Relaxed structures from a DFT study of interstitial Cl at the 1/2⟨110⟩ edge dislocation in Cu (Fm-3m)

They can include metastable forms and reference structures, such as a clean host or a free molecule. Learned potentials proposed many of the starting structures, and made any amorphous part.

The defect in the dipole's cell (ClCu744), relaxed in PBEsol with the first 504 atoms held:
745
Lattice="39.2928 0 0 0.0652 24.6673 2.1821 0 0 8.7284" pbc="T T T"
Cu 5.089 1.185 0.643
Cu 7.713 1.241 0.63
Cu 12.999 1.242 0.629
Cu 15.63 1.194 0.639
Cu 10.354 1.254 0.627
Cu 18.799 7.198 0.646
Cu 36.534 0.855 0.705
Cu 39.145 0.963 0.687
Cu 2.47 1.083 0.664
Cu 18.251 1.096 0.66
Cu 4.413 7.314 0.707
Cu 16.393 7.328 0.745
Cu 6.801 7.376 0.841
Cu 14.007 7.36 0.882
Cu 9.194 7.347 0.952
Cu 11.606 7.337 0.968
Cu 11.69 3.262 1.247
Cu 1.09 3.043 1.344
Cu 19.637 3.057 1.338
Cu 3.714 3.163 1.313
Cu 6.355 3.248 1.277
Cu 14.358 3.248 1.267
Cu 17.007 3.177 1.303
Cu 9.016 3.266 1.251
Cu 25.071 9.005 1.345
Cu 27.552 8.967 1.328
Cu 30.038 8.955 1.322
Cu 32.524 8.962 1.328
Cu 35.009 8.998 1.342
Cu 35.184 2.846 1.381
Cu 37.776 2.931 1.367
Cu 22.6 9.085 1.366
Cu 37.483 9.075 1.36
Cu 0.648 9.191 1.385
Cu 20.147 9.207 1.397
Cu 3.089 9.328 1.43
Cu 17.708 9.346 1.448
Cu 37.361 15.303 1.44
Cu 5.526 9.432 1.498
Cu 15.269 9.433 1.52
Cu 0.508 15.44 1.487
Cu 2.964 15.559 1.514
Cu 5.437 15.64 1.531
Cu 15.375 15.643 1.532
Cu 17.848 15.568 1.511
Cu 7.921 15.679 1.546
Cu 12.893 15.679 1.548
Cu 10.399 9.442 1.607
Cu 12.832 9.444 1.587
Cu 7.966 9.455 1.571
Cu 10.407 15.689 1.554
Cu 10.356 5.27 1.825
Cu 13.034 5.269 1.841
Cu 4.961 5.233 1.935
Cu 15.742 5.24 1.909
Cu 7.671 5.276 1.856
Cu 21.044 5.02 2.031
Cu 38.989 5.01 2.039
Cu 2.3 5.124 2.001
Cu 18.425 5.138 1.986
Cu 28.745 4.833 2.072
Cu 31.298 4.831 2.073
Cu 23.625 4.925 2.056
Cu 26.189 4.862 2.068
Cu 33.853 4.858 2.071
Cu 36.414 4.918 2.061
Cu 33.744 11.046 2.075
Cu 36.209 11.102 2.103
Cu 21.429 11.22 2.137
Cu 38.665 11.208 2.132
Cu 1.818 11.341 2.164
Cu 18.982 11.357 2.171
Cu 4.266 11.46 2.203
Cu 6.72 11.522 2.248
Cu 16.533 11.468 2.212
Cu 38.456 17.451 2.243
Cu 37.963 23.549 2.213
Cu 1.288 23.669 2.191
Cu 3.9 23.779 2.171
Cu 16.947 23.789 2.17
Cu 6.506 23.856 2.16
Cu 9.114 23.892 2.158
Cu 11.727 23.894 2.159
Cu 14.338 23.862 2.16
Cu 9.175 11.532 2.286
Cu 11.625 11.528 2.291
Cu 14.078 11.518 2.26
Cu 1.626 17.575 2.27
Cu 4.123 17.67 2.273
Cu 6.636 17.729 2.274
Cu 14.188 17.732 2.275
Cu 16.699 17.677 2.273
Cu 9.154 17.755 2.276
Cu 11.671 17.755 2.277
Cu 3.779 1.138 2.835
Cu 6.399 1.22 2.817
Cu 14.316 1.224 2.814
Cu 16.941 1.15 2.831
Cu 9.031 1.251 2.81
Cu 11.678 1.251 2.809
Cu 24.998 6.94 2.784
Cu 27.512 6.899 2.781
Cu 30.03 6.886 2.78
Cu 32.547 6.896 2.782
Cu 35.064 6.934 2.784
Cu 22.495 7.017 2.787
Cu 37.572 7.008 2.784
Cu 0.765 7.115 2.794
Cu 20.02 7.13 2.805
Cu 3.209 7.248 2.841
Cu 37.838 0.906 2.879
Cu 1.16 1.023 2.858
Cu 17.591 7.269 2.869
Cu 37.408 13.226 2.871
Cu 0.561 13.357 2.907
Cu 3.01 13.484 2.937
Cu 17.794 13.494 2.938
Cu 5.608 7.36 2.953
Cu 15.2 7.36 2.996
Cu 5.47 13.57 2.965
Cu 7.936 13.607 2.993
Cu 10.403 13.612 3.007
Cu 12.869 13.604 2.997
Cu 15.334 13.572 2.97
Cu 0.148 19.567 3.039
Cu 2.738 19.674 3.008
Cu 5.306 19.753 2.991
Cu 7.864 19.8 2.985
Cu 10.417 19.815 2.985
Cu 12.971 19.803 2.987
Cu 15.529 19.76 2.993
Cu 12.81 7.347 3.118
Cu 7.995 7.365 3.088
Cu 10.399 7.336 3.155
Cu 7.683 3.263 3.444
Cu 10.353 3.264 3.428
Cu 13.026 3.259 3.437
Cu 20.946 2.996 3.534
Cu 39.077 2.984 3.539
Cu 2.4 3.104 3.512
Cu 18.324 3.12 3.504
Cu 5.032 3.214 3.477
Cu 15.685 3.222 3.467
Cu 23.833 9.04 3.537
Cu 26.311 8.982 3.518
Cu 28.795 8.958 3.506
Cu 31.281 8.956 3.506
Cu 33.767 8.975 3.517
Cu 36.248 9.031 3.533
Cu 33.891 2.817 3.567
Cu 36.479 2.884 3.558
Cu 21.371 9.142 3.562
Cu 38.715 9.129 3.553
Cu 1.87 9.259 3.587
Cu 18.926 9.278 3.602
Cu 4.307 9.389 3.643
Cu 38.58 15.371 3.648
Cu 14.05 9.445 3.74
Cu 16.489 9.4 3.664
Cu 6.747 9.452 3.719
Cu 1.733 15.503 3.684
Cu 4.199 15.605 3.705
Cu 16.613 15.611 3.704
Cu 6.678 15.664 3.721
Cu 9.164 15.687 3.733
Cu 11.65 15.686 3.735
Cu 14.135 15.665 3.723
Cu 38.032 21.527 3.731
Cu 1.356 21.648 3.703
Cu 3.956 21.751 3.683
Cu 6.545 21.821 3.673
Cu 14.296 21.827 3.674
Cu 16.885 21.76 3.683
Cu 9.128 21.856 3.671
Cu 11.711 21.858 3.672
Cu 9.183 9.448 3.778
Cu 11.615 9.441 3.786
Cu 9.018 5.274 4.016
Cu 11.693 5.269 4.009
Cu 17.093 5.196 4.133
Cu 6.315 5.265 4.074
Cu 14.385 5.262 4.051
Cu 24.909 4.889 4.246
Cu 35.132 4.884 4.25
Cu 22.338 4.968 4.228
Cu 37.699 4.961 4.234
Cu 0.993 5.065 4.204
Cu 19.741 5.077 4.194
Cu 3.622 5.183 4.154
Cu 27.468 4.844 4.253
Cu 30.021 4.828 4.255
Cu 32.575 4.841 4.255
Cu 34.978 11.068 4.271
Cu 37.438 11.149 4.3
Cu 0.595 11.273 4.329
Cu 20.205 11.288 4.336
Cu 5.203 23.822 4.347
Cu 15.642 23.831 4.346
Cu 7.809 23.879 4.34
Cu 10.42 23.897 4.341
Cu 13.033 23.882 4.341
Cu 3.041 11.406 4.365
Cu 17.758 11.419 4.373
Cu 5.492 11.499 4.407
Cu 15.305 11.501 4.418
Cu 0.389 17.517 4.444
Cu 39.272 23.609 4.384
Cu 2.595 23.727 4.363
Cu 18.253 23.739 4.361
Cu 7.948 11.531 4.452
Cu 10.4 11.53 4.475
Cu 12.851 11.526 4.461
Cu 2.872 17.626 4.455
Cu 5.379 17.704 4.455
Cu 7.895 17.745 4.457
Cu 12.93 17.747 4.459
Cu 15.445 17.709 4.456
Cu 10.413 17.758 4.459
Cu 2.47 1.083 5.029
Cu 18.251 1.096 5.024
Cu 5.089 1.185 5.007
Cu 7.713 1.241 4.994
Cu 12.999 1.242 4.993
Cu 15.63 1.194 5.003
Cu 10.354 1.254 4.991
Cu 26.254 6.915 4.964
Cu 28.771 6.889 4.962
Cu 31.288 6.888 4.963
Cu 33.806 6.911 4.966
Cu 23.744 6.974 4.967
Cu 36.32 6.966 4.966
Cu 21.253 7.069 4.975
Cu 38.819 7.058 4.969
Cu 1.993 7.179 4.992
Cu 18.799 7.198 5.011
Cu 36.183 13.174 5.033
Cu 36.534 0.855 5.07
Cu 39.145 0.963 5.051
Cu 4.413 7.314 5.071
Cu 16.393 7.328 5.109
Cu 38.631 13.289 5.072
Cu 1.784 13.423 5.105
Cu 19.02 13.436 5.105
Cu 4.239 13.533 5.133
Cu 16.565 13.54 5.136
Cu 6.801 7.376 5.206
Cu 14.007 7.36 5.246
Cu 6.703 13.594 5.162
Cu 9.17 13.612 5.185
Cu 11.636 13.61 5.187
Cu 14.101 13.593 5.167
Cu 38.132 19.508 5.243
Cu 1.447 19.623 5.204
Cu 4.023 19.717 5.18
Cu 16.812 19.727 5.182
Cu 6.586 19.781 5.169
Cu 9.141 19.811 5.166
Cu 11.694 19.812 5.167
Cu 14.249 19.785 5.171
Cu 9.194 7.347 5.316
Cu 11.606 7.337 5.332
Cu 6.355 3.248 5.641
Cu 14.358 3.248 5.632
Cu 9.016 3.266 5.615
Cu 11.69 3.262 5.612
Cu 35.184 2.846 5.746
Cu 37.776 2.931 5.731
Cu 1.09 3.043 5.708
Cu 19.637 3.057 5.702
Cu 3.714 3.163 5.677
Cu 17.007 3.177 5.668
Cu 25.071 9.005 5.709
Cu 27.552 8.967 5.693
Cu 30.038 8.955 5.686
Cu 32.524 8.962 5.692
Cu 35.009 8.998 5.707
Cu 22.6 9.085 5.73
Cu 37.483 9.075 5.724
Cu 0.648 9.191 5.75
Cu 20.147 9.207 5.761
Cu 3.089 9.328 5.794
Cu 17.708 9.346 5.812
Cu 37.361 15.303 5.804
Cu 5.526 9.432 5.862
Cu 15.269 9.433 5.884
Cu 7.966 9.455 5.936
Cu 0.508 15.44 5.851
Cu 2.964 15.559 5.878
Cu 5.437 15.64 5.896
Cu 15.375 15.643 5.896
Cu 17.848 15.568 5.875
Cu 7.921 15.679 5.91
Cu 10.407 15.689 5.918
Cu 12.893 15.679 5.912
Cu 39.343 21.589 5.898
Cu 2.658 21.703 5.874
Cu 5.251 21.791 5.859
Cu 7.837 21.843 5.854
Cu 13.003 21.847 5.855
Cu 15.589 21.798 5.86
Cu 10.42 21.861 5.854
Cu 10.399 9.442 5.971
Cu 12.832 9.444 5.951
Cu 7.671 5.276 6.22
Cu 10.356 5.27 6.189
Cu 13.034 5.268 6.205
Cu 18.425 5.138 6.35
Cu 4.961 5.233 6.299
Cu 15.742 5.24 6.273
Cu 28.745 4.833 6.436
Cu 31.298 4.831 6.437
Cu 23.625 4.925 6.421
Cu 26.189 4.862 6.432
Cu 33.853 4.858 6.435
Cu 36.414 4.918 6.425
Cu 21.044 5.02 6.395
Cu 38.989 5.01 6.403
Cu 2.3 5.124 6.365
Cu 33.744 11.046 6.439
Cu 36.209 11.102 6.468
Cu 21.429 11.22 6.501
Cu 38.665 11.208 6.496
Cu 1.818 11.341 6.528
Cu 18.982 11.357 6.535
Cu 3.9 23.779 6.536
Cu 16.947 23.789 6.534
Cu 6.506 23.856 6.524
Cu 9.114 23.892 6.523
Cu 11.727 23.894 6.523
Cu 14.338 23.862 6.525
Cu 4.266 11.46 6.567
Cu 6.72 11.522 6.612
Cu 9.175 11.532 6.65
Cu 14.078 11.518 6.624
Cu 16.533 11.468 6.577
Cu 38.456 17.451 6.607
Cu 1.626 17.575 6.634
Cu 4.123 17.67 6.637
Cu 6.636 17.729 6.638
Cu 14.188 17.732 6.639
Cu 16.699 17.677 6.637
Cu 9.154 17.755 6.641
Cu 11.671 17.755 6.642
Cu 37.963 23.549 6.577
Cu 1.288 23.669 6.555
Cu 11.625 11.528 6.655
Cu 24.998 6.94 7.148
Cu 27.512 6.899 7.145
Cu 30.03 6.886 7.144
Cu 32.547 6.896 7.146
Cu 35.064 6.934 7.148
Cu 37.572 7.008 7.148
Cu 37.838 0.906 7.243
Cu 1.16 1.023 7.222
Cu 3.779 1.138 7.199
Cu 6.399 1.22 7.181
Cu 14.316 1.224 7.178
Cu 16.941 1.15 7.195
Cu 9.031 1.251 7.173
Cu 11.678 1.251 7.173
Cu 22.495 7.017 7.151
Cu 0.765 7.115 7.157
Cu 20.02 7.13 7.168
Cu 3.209 7.248 7.204
Cu 17.591 7.269 7.233
Cu 37.408 13.226 7.235
Cu 5.608 7.36 7.316
Cu 0.561 13.357 7.271
Cu 3.01 13.484 7.302
Cu 17.794 13.494 7.303
Cu 5.47 13.57 7.33
Cu 15.334 13.572 7.334
Cu 7.864 19.8 7.349
Cu 10.417 19.815 7.349
Cu 15.2 7.36 7.36
Cu 7.936 13.607 7.357
Cu 10.403 13.612 7.371
Cu 12.869 13.604 7.362
Cu 0.148 19.567 7.403
Cu 2.738 19.674 7.372
Cu 5.306 19.753 7.355
Cu 12.971 19.803 7.351
Cu 15.529 19.76 7.357
Cu 10.399 7.336 7.519
Cu 12.809 7.347 7.482
Cu 7.995 7.365 7.452
Cu 5.032 3.214 7.841
Cu 15.685 3.222 7.83
Cu 7.683 3.263 7.808
Cu 10.353 3.264 7.792
Cu 13.026 3.259 7.801
Cu 33.891 2.817 7.931
Cu 36.479 2.884 7.921
Cu 20.946 2.996 7.898
Cu 39.077 2.984 7.902
Cu 2.4 3.104 7.875
Cu 18.324 3.12 7.868
Cu 23.833 9.04 7.901
Cu 26.311 8.982 7.882
Cu 28.795 8.958 7.869
Cu 31.281 8.956 7.869
Cu 33.767 8.975 7.881
Cu 36.248 9.031 7.896
Cu 21.371 9.142 7.926
Cu 38.715 9.129 7.917
Cu 1.87 9.259 7.951
Cu 18.926 9.278 7.965
Cu 4.307 9.389 8.007
Cu 16.489 9.4 8.028
Cu 38.58 15.371 8.013
Cu 1.733 15.503 8.049
Cu 3.956 21.751 8.048
Cu 6.545 21.821 8.037
Cu 14.296 21.827 8.038
Cu 16.885 21.76 8.048
Cu 9.128 21.856 8.036
Cu 11.711 21.858 8.036
Cu 9.183 9.448 8.142
Cu 14.05 9.445 8.104
Cu 6.747 9.452 8.083
Cu 4.199 15.605 8.07
Cu 16.613 15.611 8.069
Cu 6.678 15.664 8.086
Cu 9.164 15.687 8.098
Cu 11.65 15.686 8.099
Cu 14.135 15.665 8.088
Cu 38.032 21.527 8.095
Cu 1.356 21.648 8.067
Cu 11.615 9.441 8.15
Cu 6.315 5.265 8.438
Cu 9.018 5.274 8.38
Cu 11.693 5.269 8.373
Cu 14.385 5.262 8.414
Cu 3.622 5.183 8.518
Cu 17.093 5.196 8.497
Cu 27.468 4.844 8.616
Cu 30.021 4.828 8.618
Cu 32.575 4.841 8.619
Cu 24.909 4.889 8.609
Cu 35.132 4.884 8.613
Cu 22.338 4.968 8.592
Cu 37.699 4.961 8.597
Cu 0.993 5.065 8.568
Cu 19.741 5.077 8.558
Cu 34.978 11.068 8.635
Cu 37.438 11.149 8.663
Cu 0.595 11.273 8.693
Cu 20.205 11.288 8.699
Cu 3.041 11.406 8.729
Cu 17.758 11.419 8.737
Cu 39.272 23.609 8.749
Cu 2.595 23.727 8.727
Cu 18.253 23.739 8.725
Cu 5.203 23.822 8.711
Cu 15.642 23.831 8.711
Cu 7.809 23.879 8.705
Cu 10.42 23.897 8.706
Cu 13.033 23.882 8.706
Cu 5.492 11.499 8.771
Cu 7.948 11.531 8.816
Cu 10.4 11.53 8.839
Cu 12.851 11.526 8.825
Cu 15.305 11.501 8.782
Cu 0.389 17.517 8.809
Cu 2.872 17.626 8.82
Cu 5.379 17.704 8.82
Cu 7.895 17.745 8.822
Cu 12.93 17.747 8.823
Cu 15.445 17.709 8.821
Cu 10.413 17.758 8.824
Cu 26.254 6.915 9.328
Cu 28.771 6.889 9.326
Cu 31.288 6.888 9.327
Cu 33.806 6.911 9.329
Cu 23.744 6.974 9.331
Cu 36.32 6.966 9.33
Cu 21.253 7.069 9.338
Cu 38.819 7.058 9.332
Cu 1.993 7.179 9.356
Cu 36.183 13.174 9.398
Cu 38.631 13.289 9.437
Cu 1.784 13.423 9.47
Cu 19.02 13.436 9.47
Cu 4.239 13.533 9.498
Cu 16.565 13.54 9.501
Cu 6.703 13.594 9.527
Cu 9.17 13.612 9.549
Cu 14.101 13.593 9.532
Cu 4.023 19.717 9.545
Cu 16.812 19.727 9.546
Cu 6.586 19.781 9.534
Cu 9.141 19.811 9.531
Cu 11.694 19.812 9.532
Cu 14.249 19.785 9.536
Cu 11.636 13.61 9.552
Cu 38.132 19.508 9.608
Cu 1.447 19.623 9.568
Cu 2.658 21.703 10.239
Cu 5.251 21.791 10.224
Cu 7.837 21.843 10.218
Cu 13.003 21.847 10.22
Cu 15.589 21.798 10.224
Cu 10.42 21.861 10.219
Cu 39.343 21.589 10.263
Cu 28.706 0.722 0.669
Cu 26.107 0.774 0.664
Cu 31.343 0.768 0.708
Cu 33.939 0.795 0.714
Cu 23.492 0.876 0.67
Cu 20.871 0.987 0.672
Cu 32.494 15.154 1.347
Cu 24.857 2.85 1.359
Cu 27.437 2.789 1.365
Cu 30.008 2.772 1.372
Cu 32.602 2.807 1.384
Cu 22.254 2.946 1.354
Cu 27.628 15.146 1.361
Cu 25.181 15.196 1.397
Cu 34.927 15.203 1.397
Cu 22.746 15.328 1.438
Cu 20.303 15.451 1.475
Cu 27.591 19.388 1.727
Cu 31.27 17.241 2.01
Cu 28.887 17.285 2.032
Cu 26.341 11.042 2.087
Cu 28.81 11.018 2.067
Cu 31.278 11.017 2.064
Cu 23.879 11.111 2.11
Cu 26.46 17.211 2.083
Cu 33.646 17.246 2.106
Cu 36.034 17.324 2.191
Cu 24.075 17.351 2.167
Cu 21.633 17.466 2.208
Cu 19.175 17.58 2.243
Cu 27.427 23.358 2.151
Cu 30.163 23.414 2.226
Cu 32.764 23.417 2.238
Cu 24.787 23.471 2.164
Cu 35.366 23.467 2.236
Cu 22.162 23.585 2.183
Cu 19.549 23.697 2.184
Cu 27.414 0.741 2.845
Cu 24.809 0.82 2.849
Cu 19.558 1.044 2.849
Cu 25.138 13.137 2.844
Cu 27.596 13.088 2.812
Cu 30.052 13.082 2.791
Cu 32.508 13.089 2.806
Cu 34.96 13.136 2.836
Cu 29.998 0.712 2.861
Cu 32.635 0.775 2.892
Cu 35.239 0.826 2.894
Cu 22.183 0.932 2.854
Cu 22.69 13.245 2.873
Cu 20.245 13.371 2.906
Cu 23.093 19.478 2.94
Cu 25.592 19.348 2.988
Cu 20.584 19.585 2.977
Cu 18.062 19.684 2.992
Cu 34.253 19.375 3.129
Cu 36.858 19.451 3.077
Cu 31.63 19.346 3.176
Cu 26.151 2.817 3.543
Cu 28.725 2.778 3.549
Cu 23.56 2.895 3.537
Cu 28.848 15.144 3.509
Cu 31.282 15.147 3.507
Cu 28.986 19.348 3.548
Cu 31.296 2.777 3.555
Cu 26.399 15.159 3.56
Cu 33.711 15.176 3.553
Cu 36.144 15.25 3.604
Cu 23.964 15.266 3.6
Cu 21.524 15.388 3.636
Cu 27.332 21.263 3.629
Cu 19.075 15.509 3.674
Cu 24.647 21.473 3.677
Cu 22.045 21.57 3.691
Cu 19.458 21.672 3.692
Cu 30.256 21.383 3.774
Cu 32.847 21.39 3.784
Cu 35.448 21.441 3.764
Cu 30.045 11.014 4.244
Cu 27.684 17.222 4.187
Cu 30.086 17.216 4.184
Cu 32.454 17.245 4.243
Cu 27.576 11.025 4.257
Cu 32.515 11.022 4.25
Cu 25.109 11.069 4.28
Cu 22.651 11.16 4.303
Cu 25.286 17.288 4.322
Cu 34.835 17.281 4.335
Cu 28.751 23.312 4.326
Cu 26.124 23.402 4.33
Cu 22.85 17.405 4.361
Cu 37.239 17.382 4.404
Cu 20.403 17.522 4.409
Cu 17.934 17.628 4.438
Cu 31.452 23.407 4.42
Cu 34.067 23.44 4.424
Cu 23.475 23.532 4.36
Cu 36.669 23.508 4.409
Cu 20.854 23.642 4.367
Cu 28.714 0.742 5.041
Cu 31.304 0.734 5.049
Cu 26.113 0.783 5.03
Cu 23.495 0.876 5.032
Cu 20.871 0.988 5.035
Cu 26.366 13.098 5.011
Cu 28.826 13.075 4.981
Cu 31.283 13.075 4.976
Cu 33.734 13.11 5.001
Cu 23.91 13.177 5.038
Cu 33.931 0.795 5.075
Cu 21.465 13.303 5.071
Cu 27.01 19.307 5.138
Cu 24.321 19.422 5.067
Cu 21.83 19.529 5.143
Cu 19.322 19.636 5.166
Cu 32.989 19.362 5.336
Cu 35.563 19.41 5.285
Cu 30.486 19.323 5.367
Cu 27.438 2.797 5.731
Cu 30.014 2.782 5.735
Cu 32.59 2.795 5.74
Cu 22.255 2.946 5.717
Cu 24.856 2.854 5.723
Cu 27.626 15.14 5.702
Cu 30.069 15.133 5.68
Cu 32.495 15.159 5.71
Cu 25.17 15.184 5.754
Cu 34.927 15.205 5.761
Cu 22.735 15.317 5.796
Cu 20.299 15.449 5.839
Cu 28.754 21.217 5.784
Cu 25.999 21.413 5.853
Cu 23.349 21.513 5.875
Cu 36.746 21.486 5.932
Cu 20.747 21.622 5.873
Cu 18.168 21.722 5.872
Cu 31.535 21.389 5.986
Cu 34.154 21.417 5.962
Cu 28.858 17.219 6.321
Cu 28.811 11.013 6.431
Cu 31.279 11.015 6.429
Cu 26.465 17.18 6.428
Cu 31.255 17.228 6.403
Cu 26.342 11.037 6.451
Cu 23.88 11.108 6.474
Cu 24.04 17.316 6.512
Cu 33.64 17.252 6.47
Cu 30.059 23.328 6.545
Cu 27.459 23.39 6.495
Cu 24.797 23.473 6.531
Cu 22.162 23.586 6.545
Cu 19.549 23.696 6.546
Cu 36.033 17.325 6.555
Cu 21.62 17.463 6.572
Cu 19.169 17.579 6.608
Cu 32.754 23.419 6.602
Cu 35.367 23.471 6.602
Cu 25.376 19.305 7.135
Cu 24.8 0.828 7.213
Cu 27.405 0.76 7.219
Cu 30.04 0.77 7.245
Cu 22.179 0.935 7.219
Cu 19.557 1.046 7.214
Cu 25.139 13.128 7.207
Cu 27.598 13.08 7.175
Cu 30.054 13.074 7.157
Cu 32.509 13.087 7.169
Cu 34.96 13.135 7.199
Cu 22.687 13.235 7.236
Cu 32.636 0.777 7.252
Cu 35.239 0.826 7.258
Cu 20.245 13.371 7.272
Cu 23.029 19.477 7.328
Cu 20.564 19.587 7.343
Cu 29.302 19.32 7.403
Cu 36.856 19.45 7.443
Cu 18.057 19.684 7.357
Cu 34.256 19.378 7.506
Cu 31.694 19.35 7.583
Cu 26.146 2.822 7.91
Cu 28.724 2.786 7.918
Cu 31.311 2.797 7.926
Cu 23.557 2.897 7.903
Cu 26.4 15.147 7.914
Cu 28.854 15.136 7.86
Cu 31.284 15.142 7.874
Cu 33.713 15.169 7.916
Cu 23.954 15.24 7.956
Cu 36.145 15.248 7.967
Cu 21.525 15.39 8.004
Cu 19.077 15.511 8.04
Cu 24.64 21.471 8.046
Cu 35.456 21.444 8.131
Cu 22.023 21.582 8.056
Cu 27.55 21.572 8.053
Cu 19.451 21.676 8.057
Cu 30.212 21.402 8.156
Cu 32.862 21.404 8.153
Cl 27.25 19.382 8.26
Cu 30.081 17.24 8.55
Cu 27.576 11.025 8.623
Cu 30.044 11.015 8.611
Cu 32.513 11.024 8.616
Cu 25.109 11.068 8.646
Cu 27.693 17.12 8.616
Cu 32.467 17.223 8.608
Cu 22.652 11.162 8.67
Cu 25.248 17.226 8.666
Cu 34.841 17.277 8.696
Cu 22.855 17.412 8.737
Cu 26.101 23.425 8.709
Cu 23.465 23.538 8.724
Cu 20.85 23.648 8.732
Cu 37.241 17.382 8.769
Cu 20.409 17.527 8.774
Cu 17.937 17.629 8.805
Cu 28.841 23.44 8.772
Cu 31.455 23.414 8.768
Cu 34.07 23.445 8.787
Cu 36.671 23.51 8.775
Cu 28.825 13.084 9.345
Cu 31.278 13.085 9.344
Cu 26.368 13.101 9.375
Cu 33.733 13.107 9.366
Cu 23.913 13.183 9.406
Cu 21.468 13.306 9.437
Cu 24.378 19.404 9.501
Cu 21.836 19.536 9.519
Cu 19.322 19.638 9.534
Cu 32.925 19.351 9.727
Cu 35.556 19.408 9.652
Cu 30.22 19.351 9.834
Cu 30.057 15.167 10.048
Cu 25.981 21.38 10.227
Cu 23.349 21.512 10.222
Cu 20.748 21.626 10.241
Cu 18.168 21.723 10.237
Cu 31.532 21.377 10.316
Cu 34.148 21.407 10.323
Cu 36.745 21.484 10.297
Cu 28.896 21.425 10.356
